Relaxed structures: amorphous Si66Ca34 oxynitride with 59% N

A learned potential made each cell by melting and quenching, and DFT then relaxed it at 0 K.

A cell of the glass, with its volume free (Ca16N34O23Si29), relaxed in r2SCAN+rVV10:
102
Lattice="10.8727 0 0 0 10.8727 0 0 0 10.8727" pbc="T T T"
Si 0.735 9.854 0.063
N 2.411 10.624 0.102
O 5.412 7.268 0.22
N 10.389 0.07 0.366
O 7.001 1.532 0.423
Si 1.418 6.896 0.391
N 4.233 1.914 0.548
N 1.706 2.681 0.583
Ca 8.292 3.591 0.92
Si 0.569 3.902 0.946
N 0.699 8.331 1.047
O 6.68 9.275 1.099
Ca 4.091 9.1 1.23
Si 5.689 1.913 1.301
Ca 3.603 4.072 1.442
N 1.401 5.449 1.375
Ca 8.423 10.779 1.543
O 5.919 3.475 1.915
Ca 1.562 0.806 2.146
Ca 7.235 7.331 2.24
O 10.458 3.497 2.265
O 7.785 5.12 2.616
Si 10.843 8.398 2.625
O 8.495 1.894 2.728
O 5.603 1.126 2.781
N 9.141 8.628 2.81
O 3.385 10.509 2.788
O 5.264 5.714 2.9
Si 1.702 5.784 3.075
Si 6.402 4.506 3.166
O 2.999 6.86 3.247
N 0.704 9.713 3.368
Si 9.791 2.533 3.469
N 0.451 6.899 3.539
Si 4.262 0.657 3.661
O 0.145 1.425 3.712
N 2.253 4.357 3.702
N 4.981 8.341 3.797
O 3.126 1.851 4.016
Si 4.509 6.755 3.956
Si 8.905 8.987 4.44
Ca 2.605 9.013 4.467
Si 0.2 10.832 4.479
Ca 7.114 1.698 4.702
N 6.31 3.938 4.741
Si 2.548 3.241 4.891
N 9.317 2.88 5.049
N 7.332 8.986 5.037
Si 5.626 9.314 5.019
N 9.502 10.481 5.12
N 4.892 10.856 5.067
Si 0.15 6.986 5.21
O 9.607 7.781 5.399
N 4.701 6.135 5.543
O 1.436 10.835 5.567
O 10.796 5.49 5.814
Si 5.088 4.403 5.855
N 1.169 2.98 6.026
N 3.763 3.391 6.079
O 1.278 7.763 6.097
Si 10.351 2.361 6.301
Ca 8.384 4.875 6.354
Ca 3.258 0.918 6.596
Si 7.382 8.578 6.74
N 5.592 8.712 6.71
Si 8.782 0.103 6.756
O 7.398 0.934 6.807
Si 0.597 4.404 6.857
Si 5.508 6.636 7.027
O 7.226 6.935 7.024
Ca 0.263 9.641 7.022
N 10.138 0.989 7.287
O 10.094 3.599 7.424
N 5.751 4.904 7.41
N 8.565 9.459 7.577
N 3.321 9.757 7.99
N 1.275 5.028 8.242
Si 4.772 8.953 8.227
Ca 2.088 7.361 8.277
Ca 3.149 3.559 8.364
N 4.579 7.183 8.427
N 9.382 5.975 8.504
O 5.344 2.715 8.806
N 2.425 1.354 8.984
Si 5.844 4.223 8.995
Ca 6.502 0.881 9.063
N 0.92 9.47 9.221
Si 2.358 10.468 9.184
Si 10.728 5.26 9.278
Ca 9.682 8.362 9.415
Ca 10.812 1.796 9.523
Si 8.057 6.001 9.496
N 5.76 9.51 9.47
N 7.218 4.62 9.844
O 4.496 4.939 9.922
Si 4.333 6.596 10.043
O 0.399 6.67 10
N 7.829 7.453 10.284
N 10.382 4.108 10.499
N 2.913 7.212 10.616
Si 6.512 8.473 10.565
Si 2.781 1.547 10.699

A cell of the glass, with its volume free (Ca16N34O23Si29), relaxed in r2SCAN+rVV10:
102
Lattice="10.996 0 0 0 10.996 0 0 0 10.996" pbc="T T T"
Ca 9.124 1.107 0.003
N 0.344 1.896 0.026
N 5.296 0.888 0.268
N 7.098 3.07 0.33
Si 9.068 6.233 0.257
Si 0.469 3.496 0.493
N 10.646 6.719 0.549
N 2.428 10.983 0.55
O 9.887 9.201 0.747
N 4.582 8.391 0.877
Si 5.707 2.347 0.978
Si 3.277 4.667 0.989
Si 3.032 7.612 1.067
N 1.814 3.927 1.4
N 4.45 3.484 1.532
O 10.216 3.874 1.471
Ca 5.857 6.564 1.521
Si 10.907 8.057 1.505
O 8.294 6.002 1.708
N 1.584 8.453 1.681
N 3.316 6.161 1.93
O 8.268 0.753 2.014
Si 2.048 10.126 2.01
Ca 5.726 10.107 1.979
Ca 2.425 1.888 2.248
Ca 8.202 3.815 2.304
O 7.397 8.235 2.625
N 6.082 2.092 2.705
Ca 0.521 5.17 2.813
N 0.719 10.898 2.793
N 3.496 10.252 2.942
Ca 9.085 9.993 2.996
Si 8.412 7.057 3.053
Si 4.967 3.317 3.173
N 10.077 7.732 3.186
Si 7.393 1.209 3.307
O 5.839 4.749 3.385
N 8.303 2.388 4.164
N 3.734 2.896 4.221
N 7.065 10.81 4.19
N 8.132 5.968 4.264
Ca 3.417 6.542 4.314
O 10.771 3.66 4.442
Si 0.754 10.972 4.456
Si 3.435 10.246 4.596
Si 6.593 5.458 4.764
Si 10.737 7.914 4.846
Si 9.867 2.418 4.911
O 10.525 0.932 5.038
O 5.51 6.618 5.091
N 2.244 0.486 5.168
N 1.128 6.967 5.153
N 0.425 9.459 5.243
O 4.604 0.324 5.279
Si 3.46 1.745 5.389
N 3.351 8.799 5.481
Si 6.314 0.114 5.676
Si 7.515 2.778 5.706
N 6.799 4.268 5.904
Ca 9.654 5.16 5.888
Si 1.76 8.414 5.967
O 9.6 7.713 6.125
N 6.593 1.583 6.445
N 9.125 2.829 6.404
Ca 5.328 7.983 6.803
O 6.312 9.941 6.794
O 3.437 2.217 6.92
Ca 5.381 3.416 7.432
O 1.588 8.666 7.549
Ca 10.495 10.35 7.558
O 4.098 5.233 7.819
Si 9.333 7.388 7.781
Ca 2.805 10.908 7.84
O 7.663 7.113 7.865
Si 9.014 2.379 8.009
N 10.278 5.984 8.065
O 8.997 0.854 8.462
O 10.28 3.213 8.592
O 7.638 3.057 8.667
Ca 6.607 0.089 8.814
Ca 2.449 3.607 8.796
N 9.723 8.628 8.872
O 0.872 10.944 9.123
Si 10.253 4.735 9.189
N 5.237 7.393 9.231
Si 4.628 5.67 9.292
Si 6.904 6.85 9.325
Ca 0.865 7.497 9.345
N 4.336 10.074 9.456
N 2.948 1.537 9.64
N 6.338 5.234 9.554
Si 7.439 4.014 10.021
O 0.619 4.553 10.097
N 8.913 4.869 10.24
Si 4.323 8.559 10.17
Si 1.476 0.884 10.322
Si 8.874 8.91 10.338
N 3.6 4.984 10.37
O 2.808 7.763 10.359
O 7.91 10.18 10.388
Si 3.87 0.389 10.536
N 7.948 7.425 10.574

A cell of the glass, with its volume free (Ca15N34O24Si30), relaxed in r2SCAN+rVV10:
103
Lattice="10.9551 0 0 0 10.9551 0 0 0 10.9551" pbc="T T T"
O 5.414 0.929 0.007
Ca 9.943 3.678 0.143
Si 8.653 6.788 0.134
Si 1.021 6.532 0.166
N 5.492 4.915 0.444
N 7.879 8.372 0.422
Si 7.265 4.794 0.615
N 0.963 10.385 0.79
Ca 3.288 1.222 0.914
Si 10.216 10.708 1.033
O 7.641 3.274 1.087
N 2.688 3.799 1.228
N 9.847 1.396 1.263
N 8.593 5.653 1.388
Si 4.413 4.04 1.452
N 5.432 9.22 1.708
N 0.985 6.07 1.777
Ca 4.49 7.118 1.923
Si 7.075 9.057 1.868
O 4.822 2.573 1.96
O 7.693 10.66 2.144
O 0.187 3.516 2.163
O 3.097 10.419 2.23
Si 1.484 4.562 2.342
N 10.071 9.571 2.279
Si 1.469 10.363 2.446
Si 10.544 2.037 2.674
Ca 6.676 1.682 2.822
O 4.339 4.956 2.817
Si 4.492 9.844 3.023
N 0.851 0.903 3.177
Ca 10.738 7.473 3.312
Si 8.79 9.965 3.281
Ca 8.442 4.608 3.421
N 7.741 8.639 3.451
N 6.413 6.345 3.561
O 5.019 0.266 3.735
Ca 3.639 2.635 3.909
N 3.955 8.524 3.915
N 1.231 9.434 3.947
N 1.909 4.47 3.978
N 9.612 2.483 4.062
Si 5.423 5.147 4.067
N 6.2 3.669 4.284
Si 0.238 10.79 4.443
Si 7.484 7.271 4.469
O 8.992 6.504 4.611
N 9.465 10.749 4.64
Si 2.638 8.818 4.939
Si 2.515 5.538 5.15
Si 8.914 1.368 5.188
O 4.237 5.417 5.241
N 7.241 1.397 5.323
N 2.087 7.223 5.464
O 3.067 1.717 5.732
Si 6.686 2.938 5.709
Ca 0.502 3.253 5.717
O 0.684 0.485 5.838
Ca 5.161 0.278 6.041
O 7.012 7.464 6.025
N 3.015 9.962 6.168
Si 2.22 0.468 6.427
O 9.542 1.793 6.702
O 5.364 2.914 6.745
N 1.902 5.015 6.655
Ca 4.907 7.049 6.816
N 7.621 3.806 6.953
Ca 8.911 6.247 6.961
Si 1.549 6.656 7.083
O 10.152 4.286 7.207
Ca 3.295 3.438 7.485
Si 9.097 3.151 7.594
N 0.063 7.175 7.628
N 1.868 1.221 7.913
Si 6.229 3.774 8.002
O 2.823 7.199 8.077
N 5.327 5.161 8.312
O 4.621 0.839 8.433
O 8.981 8.459 8.854
Si 3.036 0.873 9.003
Ca 10.849 1.029 9.04
Si 10.569 7.968 8.999
O 9.202 2.608 9.127
N 6.444 2.784 9.304
O 0.474 9.384 9.28
O 7.087 10.267 9.453
Si 5.144 1.895 9.693
Si 3.087 6.893 9.682
N 3.469 2.534 9.82
Si 5.71 5.847 9.837
N 4.715 7.217 10.035
Si 8.263 9.377 10.012
N 2.945 10.514 10.009
N 2.153 5.448 10.112
N 7.473 5.838 10.101
O 0.894 2.939 10.213
Ca 5.121 9.631 10.302
Si 1.669 9.523 10.434
Si 2.263 3.725 10.484
N 10.369 6.973 10.476
O 9.403 10.484 10.529
Ca 7.77 1.382 10.629
N 2.087 7.88 10.737
